Relaxed surfaces of MoO2 (P21/c)

Miller indices refer to the conventional cell with roughly a = 5.6 Å, b = 4.9 Å, c = 5.6 Å, beta = 121.0°. A slab's termination, or an adsorbate's site, needn't be the most stable one. Unless it was free, the lattice is the bulk crystal's, which may come from another functional.

A (100) slab with H added as an adsorbate (HMo32O64), relaxed in RPBE with the first 60 atoms held:
97
Lattice="9.8507 0 0 0 11.2367 0 0 0 23.5306" pbc="T T F"
O 3.29 2.294 6.953
O 8.215 2.294 6.953
O 3.526 5.103 6.954
O 8.451 5.103 6.954
O 3.289 7.912 6.953
O 8.215 7.912 6.953
O 3.526 10.721 6.954
O 8.451 10.721 6.954
Mo 4.482 1.104 7.74
Mo 9.407 1.104 7.74
Mo 2.333 3.913 7.74
Mo 7.258 3.913 7.74
Mo 4.482 6.722 7.74
Mo 9.407 6.722 7.74
Mo 2.333 9.531 7.74
Mo 7.259 9.531 7.74
O 0.809 2.621 8.205
O 5.734 2.621 8.205
O 1.081 5.43 8.205
O 6.007 5.43 8.205
O 0.809 8.239 8.205
O 5.734 8.239 8.205
O 1.081 11.048 8.205
O 6.007 11.048 8.205
O 3.563 0.677 9.366
O 8.488 0.677 9.366
O 3.252 3.486 9.366
O 8.178 3.486 9.366
O 3.563 6.296 9.366
O 8.488 6.296 9.366
O 3.252 9.105 9.366
O 8.178 9.105 9.366
Mo 4.719 2.247 9.935
Mo 9.644 2.247 9.935
Mo 2.096 5.056 9.935
Mo 7.022 5.056 9.935
Mo 4.719 7.865 9.935
Mo 9.644 7.865 9.935
Mo 2.096 10.674 9.935
Mo 7.022 10.674 9.935
O 1.223 1.109 10.716
O 6.148 1.109 10.716
O 0.667 3.918 10.716
O 5.593 3.918 10.716
O 1.223 6.727 10.716
O 6.148 6.727 10.716
O 0.667 9.536 10.716
O 5.592 9.536 10.716
O 3.686 2.275 11.783
O 8.611 2.275 11.783
O 3.13 5.085 11.783
O 8.055 5.085 11.783
O 3.685 7.894 11.783
O 8.611 7.894 11.783
O 3.13 10.703 11.783
O 8.055 10.703 11.783
Mo 4.559 3.947 12.564
Mo 9.484 3.947 12.564
Mo 4.559 9.565 12.564
Mo 9.484 9.565 12.564
Mo 2.247 1.129 12.541
Mo 7.172 6.761 12.539
Mo 7.178 1.134 12.565
Mo 2.262 6.754 12.564
O 6.023 2.704 13.14
O 0.792 5.523 13.135
O 5.718 5.514 13.125
O 1.098 8.315 13.139
O 6.021 8.32 13.128
O 0.788 11.13 13.132
O 5.72 11.131 13.136
O 1.107 2.713 13.152
O 3.278 0.746 14.263
O 8.201 0.76 14.302
O 3.545 3.57 14.338
O 8.47 3.569 14.328
O 3.294 6.375 14.302
O 8.207 6.396 14.258
O 3.538 9.179 14.302
O 8.463 9.192 14.302
Mo 2.079 2.226 14.73
Mo 9.616 5.165 14.695
Mo 6.94 7.919 14.75
Mo 6.946 2.266 14.763
Mo 4.816 5.091 14.756
Mo 2.028 7.886 14.752
Mo 4.793 10.693 14.754
Mo 9.726 10.702 14.757
O 0.861 1.085 15.547
O 5.746 1.084 15.548
O 1.05 9.498 15.549
O 5.989 9.501 15.549
O 5.992 3.891 15.559
O 0.871 6.656 15.581
O 5.793 6.695 15.557
O 1.041 3.895 15.748
H 1.624 4.482 16.259

A (100) slab with H added as an adsorbate (HMo32O64), relaxed in RPBE with the first 60 atoms held:
97
Lattice="9.8507 0 0 0 11.2367 0 0 0 23.5306" pbc="T T F"
O 3.29 2.294 6.953
O 8.215 2.294 6.953
O 3.526 5.103 6.954
O 8.451 5.103 6.954
O 3.289 7.912 6.953
O 8.215 7.912 6.953
O 3.526 10.721 6.954
O 8.451 10.721 6.954
Mo 4.482 1.104 7.74
Mo 9.407 1.104 7.74
Mo 2.333 3.913 7.74
Mo 7.258 3.913 7.74
Mo 4.482 6.722 7.74
Mo 9.407 6.722 7.74
Mo 2.333 9.531 7.74
Mo 7.259 9.531 7.74
O 0.809 2.621 8.205
O 5.734 2.621 8.205
O 1.081 5.43 8.205
O 6.007 5.43 8.205
O 0.809 8.239 8.205
O 5.734 8.239 8.205
O 1.081 11.048 8.205
O 6.007 11.048 8.205
O 3.563 0.677 9.366
O 8.488 0.677 9.366
O 3.252 3.486 9.366
O 8.178 3.486 9.366
O 3.563 6.296 9.366
O 8.488 6.296 9.366
O 3.252 9.105 9.366
O 8.178 9.105 9.366
Mo 4.719 2.247 9.935
Mo 9.644 2.247 9.935
Mo 2.096 5.056 9.935
Mo 7.022 5.056 9.935
Mo 4.719 7.865 9.935
Mo 9.644 7.865 9.935
Mo 2.096 10.674 9.935
Mo 7.022 10.674 9.935
O 1.223 1.109 10.716
O 6.148 1.109 10.716
O 0.667 3.918 10.716
O 5.593 3.918 10.716
O 1.223 6.727 10.716
O 6.148 6.727 10.716
O 0.667 9.536 10.716
O 5.592 9.536 10.716
O 3.686 2.275 11.783
O 8.611 2.275 11.783
O 3.13 5.085 11.783
O 8.055 5.085 11.783
O 3.685 7.894 11.783
O 8.611 7.894 11.783
O 3.13 10.703 11.783
O 8.055 10.703 11.783
Mo 4.559 3.947 12.564
Mo 9.484 3.947 12.564
Mo 4.559 9.565 12.564
Mo 9.484 9.565 12.564
Mo 2.255 1.136 12.567
Mo 7.174 1.133 12.572
Mo 2.24 6.796 12.596
Mo 7.184 6.757 12.558
O 1.104 2.71 13.132
O 6.02 2.704 13.135
O 0.784 5.528 13.135
O 5.716 5.514 13.134
O 1.098 8.332 13.106
O 6.029 8.327 13.126
O 0.784 11.138 13.146
O 5.715 11.134 13.14
O 3.532 9.207 14.23
O 3.265 0.768 14.295
O 8.187 0.77 14.298
O 3.544 3.581 14.296
O 8.458 3.567 14.283
O 3.271 6.39 14.28
O 8.196 6.385 14.286
O 8.471 9.207 14.29
Mo 2.023 2.292 14.757
Mo 6.922 2.275 14.773
Mo 4.797 5.103 14.764
Mo 9.692 5.07 14.751
Mo 6.948 7.902 14.752
Mo 4.777 10.688 14.762
Mo 9.723 10.728 14.781
Mo 2.029 7.876 14.941
O 0.82 1.111 15.549
O 1.054 3.904 15.542
O 5.988 3.9 15.546
O 0.792 6.706 15.545
O 5.771 6.704 15.529
O 5.985 9.519 15.531
O 5.737 1.092 15.552
O 1.026 9.533 15.556
H 3.048 7.924 16.346
